Relaxed structures from a DFT study of the In vacancy at the perfect screw dislocation in InP (F-43m)

They can include metastable forms and reference structures, such as a clean host or a free molecule. Learned potentials proposed many of the starting structures, and made any amorphous part.

The defect in the perfect supercell (In287P288, net moment 1 μB), relaxed in r2SCAN:
575
Lattice="21.7031 -20.4618 0 21.7031 20.4618 0 0 0 16.707" pbc="T T T"
In 26.533 -13.633 -0.002
P 12.06 -11.093 -0.001
In 14.47 -10.234 -0.001
P 14.47 -7.674 -0.001
In 9.647 -6.821 -0.001
In 16.881 -6.816 -0.002
P 9.648 -4.261 -0.001
P 16.879 -4.256 0
In 12.058 -3.403 -0.001
In 19.288 -3.397 -0.001
P 12.059 -0.843 0.001
P 19.286 -0.837 0.003
In 7.238 0.01 -0.002
In 14.468 0.019 0.003
In 21.7 0.009 0
P 7.242 2.571 0
P 14.467 2.579 0.008
P 21.7 2.567 0.01
In 9.652 3.436 0.002
In 24.113 3.416 0.002
In 16.872 3.451 0.01
P 9.66 5.999 0.006
P 16.87 6.014 0.024
P 24.112 5.973 0.011
In 19.288 6.848 0.023
In 26.525 6.822 0.002
In 12.069 6.881 0.012
P 12.102 9.445 0.022
P 19.278 9.401 0.029
P 26.526 9.379 0.006
In 21.691 10.237 0.016
In 28.939 10.226 0.001
P 21.694 12.795 0.007
P 28.939 12.786 0.001
In 24.107 13.642 0.001
In 16.648 13.539 0.081
In 14.386 10.692 0.291
In 35.232 -7.244 1.803
P 32.651 -7.688 2.039
In 27.784 -6.825 2.048
P 35.047 -4.558 1.97
In 32.585 -0.075 2.041
In 20.492 -17.059 2.084
P 20.498 -14.498 2.085
P 27.728 -14.494 2.089
In 15.674 -13.652 2.083
In 22.91 -13.64 2.086
P 15.676 -11.092 2.086
P 22.916 -11.08 2.085
P 30.127 -11.091 2.093
In 10.853 -10.236 2.087
In 18.086 -10.232 2.086
In 25.329 -10.226 2.082
In 32.527 -10.233 2.081
P 10.852 -7.677 2.088
P 18.089 -7.672 2.086
P 25.358 -7.668 2.068
In 13.263 -6.819 2.088
In 20.5 -6.814 2.084
P 6.03 -4.263 2.087
P 13.263 -4.26 2.088
P 20.494 -4.254 2.087
P 27.74 -4.268 2.064
In 37.366 -3.468 2.051
In 8.441 -3.407 2.087
In 15.673 -3.4 2.088
In 22.906 -3.404 2.082
In 30.152 -3.423 2.057
P 1.203 -0.854 2.082
P 30.152 -0.868 2.061
P 37.374 -0.902 2.074
P 8.441 -0.848 2.087
P 15.672 -0.841 2.091
P 22.904 -0.846 2.089
In 3.615 -0.001 2.085
In 10.852 0.011 2.089
In 18.08 0.022 2.092
In 25.317 0.004 2.081
In 39.781 -0.025 2.081
P 32.569 2.497 2.063
P 39.785 2.538 2.082
P 3.615 2.557 2.086
P 10.852 2.571 2.09
P 18.076 2.583 2.098
P 25.317 2.561 2.09
In 6.027 3.411 2.088
In 13.261 3.435 2.095
In 20.492 3.424 2.098
In 27.73 3.41 2.081
In 34.969 3.384 2.075
P 34.968 5.946 2.081
P 13.262 5.993 2.096
P 20.492 5.981 2.109
P 27.731 5.967 2.09
In 8.436 6.818 2.094
In 22.904 6.829 2.1
In 30.146 6.809 2.084
In 15.667 6.865 2.112
P 15.681 9.415 2.143
P 22.904 9.386 2.104
P 30.145 9.369 2.089
In 18.093 10.243 2.142
In 25.317 10.233 2.095
P 18.091 12.789 2.109
P 25.317 12.792 2.092
In 20.491 13.638 2.1
In 27.73 13.639 2.089
P 20.493 16.196 2.08
In 22.903 17.05 2.084
In 33.826 -3.553 4.04
P 28.969 -7.676 4.147
In 31.396 -6.839 4.107
P 31.373 -4.285 4.127
P 33.79 -0.962 4.115
In 28.943 -0.007 4.149
In 31.361 3.379 4.149
P 21.702 -17.906 4.173
In 24.113 -17.052 4.175
P 16.881 -14.504 4.172
P 24.113 -14.493 4.176
In 19.292 -13.643 4.173
In 26.524 -13.641 4.177
P 12.06 -11.094 4.174
P 19.294 -11.083 4.173
P 26.523 -11.083 4.176
In 14.47 -10.234 4.174
In 21.706 -10.226 4.172
In 28.933 -10.232 4.178
P 14.471 -7.674 4.175
P 21.715 -7.667 4.168
In 9.644 -6.823 4.178
In 16.883 -6.816 4.175
In 24.132 -6.818 4.156
P 9.646 -4.264 4.176
P 16.878 -4.256 4.176
P 24.117 -4.26 4.166
P 38.587 -4.285 4.156
In 4.822 -3.412 4.175
In 12.056 -3.406 4.176
In 19.287 -3.395 4.176
In 26.53 -3.412 4.153
P 4.822 -0.853 4.174
P 26.529 -0.854 4.162
P 40.995 -0.861 4.17
P 12.056 -0.847 4.177
P 19.284 -0.835 4.183
In 7.234 0.001 4.176
In 14.466 0.013 4.179
In 21.698 0.011 4.178
In 36.173 -0.031 4.152
P 36.173 2.531 4.163
P 7.234 2.559 4.177
P 14.465 2.572 4.182
P 21.696 2.569 4.188
P 28.941 2.551 4.163
In 9.645 3.415 4.18
In 16.874 3.434 4.193
In 24.109 3.417 4.18
In 38.582 3.398 4.168
P 31.355 5.942 4.166
P 9.648 5.971 4.181
P 16.87 5.992 4.205
P 24.109 5.975 4.19
In 12.057 6.838 4.187
In 19.288 6.827 4.204
In 26.523 6.823 4.18
In 33.763 6.808 4.169
P 12.071 9.39 4.17
P 19.3 9.38 4.222
P 26.522 9.38 4.185
In 21.707 10.236 4.201
In 28.938 10.224 4.179
P 14.5 12.76 4.174
P 21.705 12.792 4.194
P 28.934 12.784 4.18
In 16.901 13.613 4.204
In 24.115 13.641 4.186
P 24.113 16.199 4.173
In 19.287 17.042 4.169
In 21.702 20.459 4.171
In 14.506 10.216 4.256
P 25.328 -7.671 6.25
P 32.565 -7.68 6.223
In 27.741 -6.821 6.228
In 34.979 -6.837 6.238
P 27.742 -4.264 6.236
P 34.981 -4.284 6.205
In 30.158 -3.419 6.211
In 37.39 -3.422 6.235
P 30.152 -0.863 6.231
P 37.382 -0.864 6.248
In 32.576 -0.048 6.196
P 32.567 2.518 6.233
In 34.971 3.396 6.248
In 20.498 -17.052 6.261
P 20.497 -14.494 6.263
P 27.73 -14.493 6.265
In 15.677 -13.646 6.26
In 22.908 -13.639 6.264
P 15.678 -11.086 6.262
P 22.907 -11.08 6.263
P 30.146 -11.084 6.262
In 18.089 -10.228 6.263
In 25.318 -10.229 6.262
P 10.853 -7.678 6.265
P 18.094 -7.668 6.262
In 13.264 -6.82 6.264
In 20.507 -6.812 6.26
P 6.027 -4.266 6.265
P 13.263 -4.26 6.265
P 20.494 -4.251 6.264
In 8.439 -3.412 6.265
In 15.673 -3.401 6.266
In 22.908 -3.405 6.255
P 1.206 -0.853 6.261
P 8.438 -0.853 6.266
P 15.671 -0.841 6.269
P 22.907 -0.846 6.264
In 3.617 -0.001 6.263
In 10.849 0.003 6.267
In 18.079 0.022 6.275
In 25.321 0.002 6.253
In 39.791 -0.004 6.255
P 3.616 2.558 6.263
P 10.849 2.56 6.269
P 18.073 2.583 6.29
P 25.319 2.56 6.265
P 39.79 2.554 6.259
In 6.027 3.41 6.265
In 13.259 3.418 6.273
In 20.491 3.421 6.282
In 27.733 3.409 6.253
P 13.26 5.974 6.276
P 20.489 5.978 6.297
P 27.732 5.966 6.265
P 34.97 5.956 6.257
In 8.438 6.821 6.266
In 15.675 6.82 6.31
In 22.903 6.827 6.282
In 30.15 6.803 6.258
P 22.905 9.384 6.293
P 30.146 9.364 6.265
In 10.858 10.225 6.251
In 18.09 10.231 6.308
In 25.318 10.232 6.278
In 32.557 10.223 6.263
P 18.094 12.786 6.309
P 25.312 12.79 6.281
In 20.501 13.639 6.285
In 27.727 13.636 6.272
P 20.498 16.197 6.26
In 22.908 17.05 6.262
P 15.682 9.371 6.354
P 16.883 -14.494 8.35
In 28.937 -10.231 8.344
P 28.932 -7.673 8.326
In 24.127 -6.817 8.344
In 31.336 -6.818 8.285
P 24.115 -4.259 8.342
P 31.347 -4.262 8.309
P 38.586 -4.263 8.335
In 26.527 -3.41 8.323
In 33.755 -3.403 8.265
P 26.531 -0.852 8.338
P 33.765 -0.854 8.313
P 40.997 -0.853 8.345
In 0.002 0 8.349
In 28.944 0 8.32
In 36.178 -0.003 8.329
P 28.942 2.555 8.338
P 36.176 2.553 8.341
In 31.364 3.38 8.33
In 38.587 3.41 8.346
P 31.358 5.943 8.345
In 33.766 6.809 8.348
In 19.294 17.052 8.345
P 21.704 -17.904 8.35
In 24.115 -17.05 8.352
P 24.114 -14.492 8.352
In 19.294 -13.639 8.352
In 26.525 -13.64 8.353
P 12.062 -11.093 8.351
P 19.295 -11.08 8.353
P 26.526 -11.082 8.35
In 14.472 -10.233 8.351
In 21.706 -10.225 8.354
P 14.473 -7.673 8.352
P 21.712 -7.666 8.35
In 9.647 -6.824 8.354
In 16.885 -6.815 8.351
P 9.646 -4.264 8.354
P 16.88 -4.255 8.354
In 4.821 -3.413 8.354
In 12.057 -3.406 8.354
In 19.289 -3.393 8.355
P 4.821 -0.854 8.353
P 12.056 -0.847 8.357
P 19.284 -0.832 8.366
In 7.233 0 8.354
In 14.466 0.013 8.359
In 21.701 0.009 8.356
P 7.233 2.559 8.355
P 14.465 2.572 8.365
P 21.698 2.567 8.369
In 9.644 3.414 8.357
In 16.872 3.44 8.388
In 24.113 3.414 8.357
P 9.644 5.971 8.356
P 16.863 6.002 8.421
P 24.111 5.972 8.369
In 12.055 6.825 8.362
In 19.283 6.833 8.389
In 26.525 6.819 8.357
P 12.054 9.382 8.354
P 19.28 9.391 8.409
P 26.525 9.376 8.365
In 14.461 10.242 8.421
In 21.695 10.236 8.384
In 28.94 10.221 8.356
P 14.459 12.797 8.373
P 21.679 12.794 8.392
P 28.939 12.781 8.357
In 16.873 13.643 8.381
In 24.098 13.639 8.371
P 24.111 16.198 8.353
In 20.5 -17.049 10.439
P 20.501 -14.491 10.441
P 27.731 -14.49 10.442
In 15.677 -13.646 10.44
In 22.913 -13.637 10.442
P 15.677 -11.086 10.441
P 22.915 -11.078 10.442
P 30.139 -11.079 10.437
In 10.856 -10.237 10.441
In 18.088 -10.229 10.441
In 25.329 -10.226 10.441
In 32.547 -10.229 10.43
P 10.856 -7.677 10.442
P 18.091 -7.669 10.441
P 25.335 -7.668 10.437
P 32.53 -7.672 10.378
In 13.267 -6.818 10.441
In 20.503 -6.813 10.439
In 27.75 -6.817 10.427
In 34.91 -6.775 10.414
P 6.03 -4.265 10.442
P 13.265 -4.258 10.443
P 20.498 -4.254 10.44
P 27.723 -4.261 10.417
P 34.963 -4.235 10.36
In 8.441 -3.408 10.442
In 15.675 -3.399 10.444
In 22.911 -3.405 10.434
In 30.123 -3.396 10.382
In 37.381 -3.4 10.409
P 1.202 -0.854 10.44
P 8.441 -0.849 10.443
P 15.673 -0.838 10.448
P 22.91 -0.847 10.441
P 30.142 -0.845 10.415
P 37.38 -0.848 10.423
In 3.615 -0.001 10.441
In 10.852 0.01 10.445
In 25.324 0.001 10.429
In 32.563 -0.024 10.417
In 39.793 0.001 10.431
P 32.563 2.535 10.431
P 3.616 2.559 10.442
P 10.852 2.571 10.448
P 25.323 2.558 10.441
P 39.791 2.558 10.436
In 6.028 3.413 10.443
In 27.737 3.406 10.432
In 34.972 3.396 10.434
P 27.736 5.964 10.442
P 34.97 5.956 10.439
In 8.439 6.824 10.442
In 30.153 6.802 10.436
P 30.15 9.364 10.443
In 27.73 13.637 10.445
P 20.49 16.198 10.439
In 22.905 17.049 10.441
In 18.079 0.031 10.458
P 18.071 2.596 10.483
In 13.262 3.431 10.452
In 20.491 3.425 10.459
P 13.259 5.992 10.458
P 20.486 5.982 10.478
In 22.902 6.826 10.46
In 15.656 6.887 10.511
P 22.899 9.384 10.471
In 18.067 10.248 10.495
In 25.314 10.23 10.454
P 18.012 12.805 10.515
P 25.316 12.788 10.452
In 20.45 13.641 10.48
P 15.631 9.464 10.564
In 33.732 -3.448 12.44
P 21.703 -17.903 12.528
In 24.116 -17.047 12.531
P 16.881 -14.504 12.528
P 24.121 -14.488 12.531
In 19.291 -13.644 12.529
In 26.534 -13.633 12.533
P 12.061 -11.092 12.53
P 19.294 -11.084 12.529
P 26.541 -11.073 12.531
In 14.471 -10.233 12.53
In 21.705 -10.227 12.529
In 28.954 -10.22 12.531
P 14.473 -7.673 12.53
P 21.71 -7.668 12.528
P 28.971 -7.662 12.523
In 9.649 -6.821 12.53
In 16.883 -6.815 12.529
In 24.125 -6.817 12.525
In 31.372 -6.779 12.457
P 9.649 -4.261 12.53
P 16.881 -4.256 12.531
P 24.115 -4.259 12.523
P 38.575 -4.253 12.503
P 31.316 -4.238 12.478
In 4.823 -3.41 12.53
In 12.059 -3.401 12.531
In 19.291 -3.398 12.53
In 26.525 -3.407 12.513
P 26.527 -0.851 12.52
P 33.768 -0.893 12.514
P 40.989 -0.854 12.523
P 4.824 -0.85 12.53
P 12.06 -0.84 12.533
P 19.289 -0.838 12.537
In -0.002 0 12.529
In 7.236 0.007 12.531
In 14.47 0.023 12.537
In 21.703 0.009 12.531
In 28.938 -0.001 12.511
In 36.175 -0.024 12.52
P 36.174 2.535 12.525
P 7.237 2.568 12.532
P 14.466 2.585 12.543
P 21.703 2.566 12.542
P 28.941 2.554 12.523
In 9.647 3.427 12.537
In 24.116 3.413 12.531
In 31.359 3.387 12.524
In 38.583 3.398 12.527
P 31.356 5.948 12.529
P 9.647 5.988 12.535
P 24.116 5.97 12.542
In 12.056 6.843 12.544
In 26.529 6.819 12.532
In 33.765 6.81 12.528
P 12.052 9.406 12.527
P 26.528 9.377 12.538
In 28.942 10.223 12.531
P 28.941 12.783 12.532
In 24.1 13.641 12.537
P 24.113 16.2 12.529
In 19.294 17.053 12.527
In 16.862 3.483 12.57
P 16.841 6.058 12.619
In 19.275 6.846 12.565
P 19.263 9.401 12.587
In 21.683 10.239 12.559
P 21.682 12.795 12.554
In 16.815 13.667 12.627
In 14.428 10.323 12.684
P 14.264 12.955 12.671
P 32.793 -7.521 14.496
P 34.916 -4.531 14.479
In 20.484 -17.069 14.616
P 20.493 -14.506 14.617
P 27.76 -14.462 14.62
In 15.675 -13.65 14.617
In 22.905 -13.644 14.618
P 15.676 -11.09 14.618
P 22.912 -11.083 14.617
P 30.209 -11.01 14.617
In 10.854 -10.236 14.618
In 18.087 -10.231 14.618
In 25.324 -10.228 14.617
P 10.855 -7.676 14.619
P 18.09 -7.671 14.618
P 25.338 -7.67 14.612
In 13.265 -6.818 14.618
In 20.501 -6.815 14.617
In 27.753 -6.818 14.607
P 34.954 -6.797 14.569
P 6.032 -4.262 14.617
P 13.264 -4.258 14.619
P 20.496 -4.255 14.618
P 27.73 -4.261 14.601
In 37.362 -3.52 14.614
In 8.443 -3.405 14.618
In 15.674 -3.399 14.619
In 22.908 -3.405 14.613
In 30.137 -3.408 14.592
P 30.143 -0.855 14.601
P 37.342 -0.942 14.605
P 1.209 -0.848 14.616
P 8.445 -0.844 14.618
P 15.673 -0.839 14.622
P 22.908 -0.847 14.619
In 3.621 0.01 14.617
In 10.855 0.018 14.621
In 18.081 0.024 14.623
In 25.32 0.003 14.611
In 32.568 -0.046 14.609
In 39.76 -0.047 14.614
P 32.564 2.518 14.612
P 39.775 2.52 14.613
P 3.628 2.571 14.618
P 10.859 2.58 14.623
P 18.08 2.586 14.634
P 25.321 2.56 14.62
In 6.041 3.435 14.62
In 13.268 3.449 14.631
In 20.496 3.426 14.63
In 27.733 3.408 14.613
In 34.969 3.39 14.613
P 13.264 6.014 14.636
P 20.493 5.982 14.642
P 27.734 5.965 14.621
P 34.969 5.95 14.616
In 22.907 6.827 14.63
In 30.149 6.808 14.617
In 8.472 6.874 14.626
P 22.906 9.384 14.636
P 30.147 9.368 14.62
In 25.318 10.232 14.625
In 10.943 10.3 14.635
P 25.318 12.791 14.621
In 20.457 13.646 14.64
In 27.732 13.64 14.619
P 20.496 16.202 14.613
In 22.908 17.055 14.617
In 15.63 6.991 14.713
In 18.037 10.273 14.667
P 18.028 12.821 14.695
P 15.57 9.595 14.847
P 21.701 -17.907 16.703
In 24.114 -17.049 16.704
P 16.879 -14.511 16.703
P 24.12 -14.489 16.705
In 19.289 -13.648 16.704
P 19.293 -11.088 16.705
P 26.542 -11.073 16.701
In 21.704 -10.229 16.705
In 28.956 -10.221 16.702
P 21.711 -7.669 16.704
P 29.028 -7.664 16.66
In 24.125 -6.819 16.7
In 31.466 -6.815 16.674
P 24.114 -4.26 16.7
P 31.357 -4.271 16.666
P 38.577 -4.332 16.694
In 33.811 -3.574 16.674
In 4.824 -3.408 16.705
In 26.525 -3.408 16.692
P 33.792 -0.985 16.659
P 26.524 -0.851 16.699
P 40.987 -0.87 16.7
P 4.827 -0.848 16.705
In 28.937 -0.004 16.692
In 36.172 -0.045 16.695
P 36.171 2.518 16.696
P 28.939 2.553 16.7
In 31.358 3.385 16.698
In 38.579 3.389 16.701
P 31.354 5.946 16.704
In 33.763 6.809 16.703
P 24.115 16.201 16.704
In 19.272 17.028 16.698
In 21.695 20.457 16.701
